Relaxed structures from a DFT study of an interstitial N2 molecule in amorphous InGaZnO4 (cooled at 270 K/ps)

They can include metastable forms and reference structures, such as a clean host or a free molecule. Learned potentials proposed many of the starting structures, and made any amorphous part.

A periodic cell (Ga24In24N2O96Zn24), relaxed in r2SCAN:
170
Lattice="13.0612 0 0 0 13.0612 0 0 0 13.0612" pbc="T T T"
In 2.137 12.21 0.047
Ga 1.245 2.577 0.229
O 2.071 4.266 0.198
O 10.674 0 0.355
O 9.55 6.082 0.365
Ga 6.599 3.898 0.515
In 7.575 7.067 0.519
O 10.705 10.1 0.464
O 12.532 1.925 0.555
O 3.529 10.809 0.6
Ga 11.731 11.574 0.626
O 8.491 8.908 0.785
In 11.477 6.119 1.106
O 5.708 8.345 1.097
O 7.742 12.187 1.182
In 6.877 10.237 1.425
O 5.165 4.116 1.641
O 7.874 3.757 1.837
O 11.867 7.994 1.764
Ga 11.511 1.016 1.887
In 5.713 0.044 1.996
O 1.721 2.653 2.121
O 2.219 12.644 2.085
In 3.168 4.363 2.212
O 11.403 4.425 2.232
In 10.024 9.138 2.228
O 12.121 12.285 2.336
Zn 9.646 3.604 2.539
O 9.825 1.551 2.575
O 6.919 6.638 2.563
O 3.378 8.379 2.575
O 5.379 11.154 2.589
Zn 8.627 13.034 2.62
O 4.377 1.475 2.689
Ga 5.111 7.568 2.734
O 1.142 10.137 2.72
In 3.376 10.478 2.695
Ga 2.605 1.224 2.827
O 1.424 5.382 2.816
Zn 6.608 4.776 2.972
Ga 12.936 8.868 2.972
In 0.095 3.775 3.137
O 8.183 10.035 3.219
O 4.215 6.056 3.433
O 12.334 1.796 3.465
In 0.818 12.008 3.533
O 6.967 0.587 3.586
O 9.531 7.745 3.802
Zn 7.669 8.035 3.834
O 11.457 9.736 3.802
In 2.284 7.033 3.889
Zn 4.933 2.507 4.246
O 5.817 8.541 4.16
O 0.387 7.723 4.269
O 1.724 0.809 4.41
O 3.312 3.603 4.374
O 9.429 12.485 4.358
Zn 11.077 11.526 4.517
O 9.667 3.612 4.648
O 2.951 11.357 4.627
O 6.211 4 4.697
In 9.767 1.468 4.755
Ga 10.428 8.631 5.126
In 8.08 10.873 5.145
Ga 13.037 1.463 5.225
O 12.658 12.498 5.19
O 0.084 3.523 5.277
Ga 6.575 0.544 5.388
In 4.598 5.264 5.4
O 4.836 1.104 5.624
Zn 7.947 3.732 5.596
O 2.683 8.475 5.735
O 2.48 5.867 5.766
Zn 11.223 3.786 5.919
O 9.977 10.289 5.865
In 3.025 0.151 6.033
O 7.972 1.685 5.957
Ga 5.691 8.579 5.988
In 2.063 3.766 6.111
Zn 12.985 8.091 6.061
Ga 3.039 10.206 6.086
O 11.309 1.684 6.187
O 11.188 7.413 6.178
O 7.517 9.01 6.215
O 6.83 12.031 6.317
O 5.428 6.848 6.514
O 1.553 1.622 6.748
O 4.755 9.994 6.743
Zn 0.042 11.703 6.893
O 1.982 11.492 7.042
O 4.127 4.072 7.135
Ga 2.464 7.197 7.064
O 12.422 9.86 7.103
O 7.732 4.452 7.359
O 10.731 4.64 7.566
O 0.75 7.407 7.67
Zn 10.608 10.804 7.691
Zn 5.962 3.898 7.844
Zn 5.646 11.368 7.793
Zn 7.954 1.401 7.933
Zn 10.879 6.641 7.863
Ga 8.146 8.673 7.943
O 4.099 12.736 8.048
O 1.411 4.069 8.162
O 11.822 12.32 8.212
In 10.946 1.195 8.306
O 6.209 2.039 8.309
O 9.104 7.186 8.371
O 9.123 13.011 8.382
Ga 9.136 4.36 8.538
O 3.482 6.769 8.526
Zn 5.505 6.801 8.49
Ga 1.254 2.103 8.556
O 9.08 10.106 8.617
O 12.509 2.503 8.728
In 0.386 9.189 8.739
Ga 4.672 1.282 8.804
Zn 12.518 4.428 8.763
O 9.326 2.536 8.94
O 6.557 8.366 8.885
O 2.48 9.456 8.949
In 3.252 4.64 9.099
In 2.439 11.604 9.16
O 3.202 2.386 9.339
O 5.412 5.037 9.436
O 1.366 0.463 9.511
O 11.803 6.038 9.515
O 6.253 11.049 9.702
In 8.32 11.707 9.757
Zn 12.662 12.676 10.049
O 0.51 10.953 10.09
O 8.638 5.072 10.231
Zn 8.876 7.084 10.278
In 2.807 7.793 10.268
O 5.056 0.75 10.543
O 2.131 5.737 10.617
Ga 6.337 9.112 10.629
O 11.351 0.892 10.687
O 0.021 8.438 10.652
Zn 9.365 1.78 10.773
Zn 6.706 4.724 10.767
Zn 2.811 1.109 10.85
Ga 11.933 7.059 11.008
O 4.728 8.231 11.006
O 3.08 11.989 11.127
O 8.014 0.463 11.233
O 10.367 7.935 11.321
O 7.791 8.227 11.431
O 0.361 3.242 11.54
O 9.088 10.963 11.506
In 5.109 11.862 11.503
Ga 0.747 9.853 11.627
Ga 6.396 1.28 11.723
Ga 11.85 2.26 11.88
O 6.664 3.024 11.945
Ga 1.058 4.974 11.893
O 10.191 3.061 11.952
O 2.224 8.839 12.03
Zn 9.339 4.735 12.118
Ga 9.422 9.296 12.182
O 6.024 10.224 12.29
N 4.302 5.49 12.353
O 12.642 6.022 12.387
O 2.216 1.168 12.632
O 6.997 5.417 12.557
Zn 8.965 12.46 12.745
O 0.29 11.199 12.818
N 3.99 6.359 12.937
In 4.167 9.022 12.893
O 5.525 0.287 13.007

A periodic cell (Ga24In24N2O96Zn24), relaxed in HSE06:
170
Lattice="13.0612 0 0 0 13.0612 0 0 0 13.0612" pbc="T T T"
In 2.134 12.211 0.042
Ga 1.244 2.58 0.231
O 2.048 4.272 0.211
O 9.541 6.059 0.35
O 10.679 13.05 0.357
Ga 6.586 3.92 0.527
In 7.576 7.061 0.524
O 10.692 10.098 0.482
O 12.533 1.926 0.551
O 3.455 10.773 0.621
Ga 11.733 11.565 0.627
O 8.48 8.897 0.793
In 11.463 6.121 1.087
O 5.681 8.372 1.108
O 7.743 12.161 1.19
In 6.87 10.23 1.443
O 5.145 4.105 1.649
O 7.865 3.783 1.841
O 11.853 7.977 1.777
Ga 11.511 1.012 1.878
In 5.697 0.036 1.994
O 1.725 2.66 2.122
O 2.189 12.657 2.071
In 3.164 4.362 2.227
O 11.409 4.444 2.23
In 10.016 9.129 2.229
O 12.117 12.284 2.332
Zn 9.644 3.606 2.546
O 6.902 6.647 2.548
O 9.831 1.547 2.583
O 3.364 8.377 2.637
O 5.349 11.152 2.552
Zn 8.615 13.037 2.623
O 4.366 1.456 2.695
Ga 5.098 7.58 2.743
O 1.123 10.138 2.735
In 3.356 10.462 2.702
Ga 2.594 1.221 2.822
O 1.434 5.371 2.839
Zn 6.582 4.784 2.974
Ga 12.926 8.859 2.976
In 0.093 3.781 3.129
O 8.179 10.029 3.226
O 12.347 1.803 3.442
O 4.218 6.057 3.445
In 0.811 12.011 3.516
O 6.95 0.576 3.573
O 9.527 7.745 3.8
Zn 7.666 8.023 3.822
O 11.444 9.728 3.792
In 2.28 7.021 3.905
O 5.823 8.536 4.167
Zn 4.917 2.5 4.253
O 0.395 7.729 4.272
O 1.72 0.799 4.405
O 3.31 3.607 4.384
O 9.426 12.484 4.361
Zn 11.077 11.524 4.503
O 2.954 11.353 4.624
O 9.66 3.598 4.652
O 6.2 4.006 4.701
In 9.757 1.462 4.753
Ga 10.429 8.628 5.116
In 8.097 10.86 5.148
Ga 13.034 1.463 5.194
O 12.664 12.491 5.176
O 0.091 3.512 5.264
Ga 6.574 0.526 5.374
In 4.594 5.266 5.404
O 4.834 1.075 5.611
Zn 7.935 3.723 5.597
O 2.48 5.87 5.773
O 2.663 8.483 5.759
O 7.968 1.668 5.944
Zn 11.22 3.777 5.915
O 9.986 10.284 5.858
In 3.023 0.149 6.025
Ga 5.701 8.58 5.988
In 2.063 3.769 6.107
Zn 12.993 8.086 6.072
Ga 3.046 10.209 6.083
O 11.308 1.675 6.164
O 11.193 7.431 6.181
O 7.521 9.013 6.226
O 6.842 12.018 6.295
O 5.42 6.853 6.511
O 1.584 1.63 6.737
O 4.759 9.991 6.735
Zn 0.056 11.706 6.884
O 2.001 11.499 7.045
O 4.125 4.089 7.133
Ga 2.468 7.197 7.071
O 12.442 9.866 7.127
O 7.735 4.434 7.366
O 10.73 4.638 7.565
O 0.762 7.417 7.683
Zn 10.635 10.777 7.688
Zn 5.652 11.37 7.78
Zn 7.962 1.411 7.927
Zn 5.957 3.888 7.857
Zn 10.865 6.635 7.856
Ga 8.146 8.681 7.951
O 4.109 12.734 8.064
O 1.424 4.062 8.157
O 11.826 12.331 8.196
In 10.957 1.195 8.288
O 6.203 2.025 8.286
O 9.104 7.2 8.379
O 9.126 13.031 8.424
Ga 1.269 2.1 8.537
Ga 9.137 4.353 8.54
O 3.481 6.767 8.531
Zn 5.505 6.802 8.484
O 9.088 10.114 8.608
O 12.523 2.492 8.698
In 0.419 9.194 8.744
Ga 4.678 1.279 8.815
Zn 12.523 4.422 8.759
O 9.348 2.535 8.929
O 6.562 8.367 8.894
O 2.495 9.462 8.971
In 3.254 4.641 9.094
In 2.456 11.607 9.164
O 3.216 2.391 9.341
O 5.408 5.035 9.437
O 1.388 0.468 9.497
O 11.806 6.038 9.515
O 6.28 11.06 9.696
In 8.34 11.698 9.76
Zn 12.681 12.684 10.022
O 0.541 10.964 10.084
O 8.632 5.071 10.23
Zn 8.879 7.09 10.283
In 2.831 7.788 10.268
O 5.086 0.769 10.552
O 2.138 5.734 10.617
O 13.043 8.476 10.645
Ga 6.338 9.114 10.632
O 11.376 0.898 10.68
Zn 2.808 1.116 10.85
Zn 9.4 1.747 10.754
Zn 6.695 4.731 10.785
Ga 11.935 7.069 10.999
O 4.734 8.231 11.011
O 3.108 11.998 11.129
O 8.024 0.468 11.253
O 10.363 7.923 11.343
O 7.794 8.243 11.432
O 0.359 3.253 11.545
O 9.096 10.955 11.504
In 5.138 11.888 11.47
Ga 0.756 9.859 11.616
Ga 6.418 1.291 11.744
Ga 11.861 2.259 11.878
O 10.204 3.047 11.937
Ga 1.059 4.981 11.896
O 6.662 3.034 11.971
O 2.227 8.834 12.003
Zn 9.365 4.72 12.091
Ga 9.417 9.291 12.189
O 5.995 10.238 12.275
N 4.263 5.524 12.382
O 12.642 6.034 12.381
O 2.198 1.163 12.626
O 6.937 5.446 12.572
O 0.29 11.197 12.809
Zn 8.962 12.445 12.754
In 4.172 9.053 12.87
O 5.546 0.278 13.008
N 3.949 6.376 12.981
